Relaxed structures: P6/mmm MgB2(10-11) on P63/mmc Ru(10-10)

6 cells of MgB2(10-11) on 7 of Ru(10-10), with [1-543] along [1-21-6]; the film is strained by +1.4% and −1.5% in the plane and +0.3% along its normal. The learned potential PET-MAD placed the film on the substrate, for up to three pairs of terminations. DFT then relaxed up to 6 Å on each side of the interface, with the rest of the substrate held and the rest of the film rigid, and the same atoms of each slab alone.

The interface (72 B, 36 Mg and 70 Ru atoms), relaxed in r2SCAN+rVV10:
178
Lattice="2.6992 8.5338 0 -8.0975 4.2669 0 0 0 35.84" pbc="T T F"
Ru -5.397 3.196 6.683
Ru -2.698 3.196 6.683
Ru 0.001 3.196 6.683
Ru -5.397 7.463 6.683
Ru -2.698 7.463 6.683
Ru 0.001 7.463 6.683
Ru -5.397 11.73 6.683
Ru -1.348 1.063 7.345
Ru -6.746 5.33 7.345
Ru -4.047 5.33 7.345
Ru -1.348 5.33 7.345
Ru 1.352 5.33 7.345
Ru -4.047 9.597 7.345
Ru -1.348 9.597 7.345
Ru -4.05 3.199 8.869
Ru -1.35 3.199 8.869
Ru -6.749 7.466 8.869
Ru -4.05 7.466 8.869
Ru -1.35 7.466 8.869
Ru 1.349 7.466 8.869
Ru -4.05 11.732 8.869
Ru 0 1.065 9.638
Ru -5.399 5.332 9.638
Ru -2.699 5.332 9.638
Ru 0 5.332 9.638
Ru -5.399 9.598 9.638
Ru -2.699 9.598 9.638
Ru 0 9.598 9.638
Ru -5.399 3.2 11.223
Ru -2.7 3.2 11.223
Ru -0.001 3.2 11.223
Ru -5.399 7.466 11.223
Ru -2.7 7.466 11.223
Ru -0.001 7.466 11.223
Ru -5.399 11.733 11.223
Ru -1.35 1.066 11.976
Ru -6.747 5.333 11.986
Ru -4.052 5.339 11.982
Ru -1.351 5.336 11.983
Ru 1.356 5.33 11.977
Ru -4.052 9.597 11.999
Ru -1.356 9.596 11.984
Ru -4.059 3.191 13.539
Ru 1.341 7.466 13.547
Ru -1.35 3.182 13.56
Ru -6.738 7.479 13.57
Ru -4.064 7.487 13.583
Ru -1.354 7.484 13.581
Ru -4.053 11.725 13.579
Ru 0.014 1.075 14.292
Ru -5.382 5.343 14.294
Ru -2.721 5.339 14.264
Ru -0.003 5.321 14.282
Ru -2.708 9.59 14.326
Ru 0.002 9.591 14.296
Ru -5.413 9.603 14.361
Ru -5.359 3.201 15.828
Ru -2.76 3.182 15.811
Ru 0.013 3.196 15.841
Ru 0.049 7.46 15.825
Ru -5.389 7.491 15.92
Ru -2.73 7.48 15.906
Ru -5.439 11.796 15.865
Ru -1.375 5.304 16.461
Ru -1.339 1.218 16.57
Ru -6.698 5.306 16.594
Ru -4.043 5.32 16.567
Ru 1.278 5.285 16.634
Ru -1.294 9.526 16.637
Ru -4.031 9.753 16.682
B -4.146 12.108 17.747
B -0.592 4.056 18.04
B -2.573 8.349 17.978
B -2.77 1.826 18.095
B -4.921 6.287 18.079
B 1.692 6.089 18.381
B -5.428 4.631 18.487
Mg -2.932 4.281 18.577
Mg -0.794 6.59 18.558
Mg -7.187 6.686 18.628
B -3.247 6.783 18.603
Mg 1.567 8.469 18.646
B -1.362 2.513 18.732
Mg -4.926 8.531 18.68
Mg -2.537 10.764 18.651
B -0.986 8.943 18.778
B -4.913 10.981 18.801
B 0.802 4.74 18.887
B -0.676 1.766 20.239
B -4.766 3.932 20.164
B -2.521 6.062 20.169
B -0.254 8.203 20.197
B -6.561 8.201 20.322
B -4.275 10.302 20.307
Mg -3.086 2.136 20.646
Mg -0.863 4.283 20.645
Mg -4.927 6.392 20.627
Mg -7.13 4.264 20.664
Mg 1.376 6.399 20.715
Mg -2.663 8.533 20.652
B -3.287 4.631 20.898
B -1.068 6.748 20.938
B 0.764 2.479 20.992
B -5.069 8.887 21.013
B 1.238 8.873 20.951
B -2.81 11.018 20.956
B -2.571 3.853 22.36
B -6.611 5.982 22.392
B -0.337 5.997 22.372
B -4.361 8.109 22.403
B 1.936 8.117 22.38
B -2.107 10.258 22.386
Mg -0.924 2.055 22.739
Mg -4.964 4.193 22.732
Mg -2.731 6.321 22.733
Mg -0.474 8.454 22.737
Mg 1.325 4.188 22.758
Mg -4.512 10.59 22.758
B -3.329 2.398 23.097
B -7.378 4.532 23.097
B -1.08 4.532 23.097
B -5.128 6.665 23.097
B 1.17 6.665 23.097
B -2.879 8.799 23.097
B -2.613 1.616 24.511
B -6.662 3.75 24.511
B -0.364 3.75 24.511
B -4.413 5.883 24.511
B -2.163 8.017 24.511
B -6.212 10.15 24.511
Mg -2.772 4.093 24.842
Mg -6.821 6.227 24.842
Mg -0.522 6.227 24.842
Mg -4.571 8.36 24.842
Mg 1.727 8.36 24.842
Mg -2.322 10.493 24.842
B -1.125 2.294 25.207
B -5.173 4.427 25.207
B 1.125 4.427 25.207
B -2.924 6.561 25.207
B -0.675 8.694 25.207
B -4.724 10.828 25.207
B -0.412 1.526 26.644
B -4.46 3.659 26.644
B -2.211 5.793 26.644
B -6.26 7.926 26.644
B 0.038 7.926 26.644
B -4.011 10.06 26.644
Mg -2.831 1.87 26.882
Mg -6.88 4.003 26.882
Mg -0.582 4.003 26.882
Mg -4.63 6.137 26.882
Mg 1.668 6.137 26.882
Mg -2.381 8.27 26.882
B -3.018 4.386 27.329
B -7.067 6.519 27.329
B -0.769 6.519 27.329
B -4.818 8.652 27.329
B 1.48 8.652 27.329
B -2.568 10.786 27.329
B -2.3 3.61 28.914
B -6.348 5.743 28.914
B -0.05 5.743 28.914
B -4.099 7.877 28.914
B 2.199 7.877 28.914
B -1.85 10.01 28.914
Mg -0.679 1.833 29.116
Mg -4.728 3.966 29.116
Mg -2.479 6.099 29.116
Mg -6.527 8.233 29.116
Mg -0.229 8.233 29.116
Mg -4.278 10.366 29.116
B -3.119 2.22 29.243
B -7.168 4.354 29.243
B -0.87 4.354 29.243
B -4.919 6.487 29.243
B 1.379 6.487 29.243
B -2.67 8.621 29.243

The strained slab of P6/mmm MgB2(10-11) alone (72 B and 36 Mg atoms), relaxed in r2SCAN+rVV10:
108
Lattice="2.6992 8.5338 0 -8.0975 4.2669 0 0 0 24" pbc="T T F"
B -2.789 1.74 6.485
B -6.838 3.873 6.485
B -0.54 3.873 6.485
B -4.589 6.006 6.485
B 1.709 6.007 6.485
B -2.339 8.14 6.485
Mg -2.991 4.278 6.672
Mg -7.04 6.411 6.672
Mg -0.741 6.411 6.672
Mg -4.79 8.545 6.672
Mg 1.508 8.545 6.672
Mg -2.541 10.678 6.672
B -1.383 2.514 6.811
B -5.432 4.647 6.811
B 0.866 4.647 6.811
B -3.183 6.78 6.811
B -0.934 8.914 6.811
B -4.982 11.047 6.811
B -0.67 1.756 8.47
B -4.719 3.89 8.47
B -2.47 6.023 8.47
B -6.518 8.157 8.47
B -0.22 8.157 8.47
B -4.269 10.29 8.47
Mg -3.108 2.138 8.889
Mg -7.157 4.271 8.889
Mg -0.859 4.271 8.889
Mg -4.908 6.405 8.889
Mg 1.39 6.405 8.889
Mg -2.659 8.538 8.889
B 0.768 2.484 9.112
B -3.281 4.617 9.112
B -1.032 6.751 9.112
B -5.081 8.884 9.112
B 1.217 8.884 9.112
B -2.832 11.018 9.112
B -2.559 3.842 10.587
B -6.608 5.976 10.587
B -0.31 5.976 10.587
B -4.359 8.109 10.587
B 1.939 8.109 10.587
B -2.11 10.243 10.587
Mg -0.92 2.054 10.95
Mg -4.969 4.187 10.95
Mg -2.72 6.321 10.95
Mg -6.768 8.454 10.95
Mg -0.47 8.454 10.95
Mg -4.519 10.587 10.95
B -3.331 2.397 11.295
B -7.38 4.53 11.295
B -1.082 4.53 11.295
B -5.13 6.663 11.295
B 1.168 6.663 11.295
B -2.881 8.797 11.295
B -2.615 1.614 12.709
B -6.664 3.748 12.709
B -0.366 3.748 12.709
B -4.415 5.881 12.709
B -2.166 8.015 12.709
B -6.214 10.148 12.709
Mg -2.774 4.091 13.04
Mg -6.823 6.225 13.04
Mg -0.524 6.225 13.04
Mg -4.573 8.358 13.04
Mg 1.725 8.358 13.04
Mg -2.324 10.492 13.04
B -1.127 2.292 13.405
B -5.176 4.425 13.405
B 1.123 4.425 13.405
B -2.926 6.559 13.405
B -0.677 8.692 13.405
B -4.726 10.826 13.405
B -0.414 1.524 14.842
B -4.462 3.657 14.842
B -2.213 5.791 14.842
B -6.262 7.924 14.842
B 0.036 7.924 14.842
B -4.013 10.058 14.842
Mg -2.833 1.868 15.08
Mg -6.882 4.001 15.08
Mg -0.584 4.001 15.08
Mg -4.632 6.135 15.08
Mg 1.666 6.135 15.08
Mg -2.383 8.268 15.08
B -3.02 4.384 15.527
B -7.069 6.517 15.527
B -0.771 6.517 15.527
B -4.82 8.651 15.527
B 1.478 8.651 15.527
B -2.57 10.784 15.527
B -2.302 3.608 17.112
B -6.35 5.741 17.112
B -0.052 5.741 17.112
B -4.101 7.875 17.112
B 2.197 7.875 17.112
B -1.852 10.008 17.112
Mg -0.681 1.831 17.314
Mg -4.73 3.964 17.314
Mg -2.481 6.098 17.314
Mg -6.53 8.231 17.314
Mg -0.231 8.231 17.314
Mg -4.28 10.364 17.314
B -3.122 2.219 17.441
B -7.17 4.352 17.441
B -0.872 4.352 17.441
B -4.921 6.486 17.441
B 1.377 6.486 17.441
B -2.672 8.619 17.441
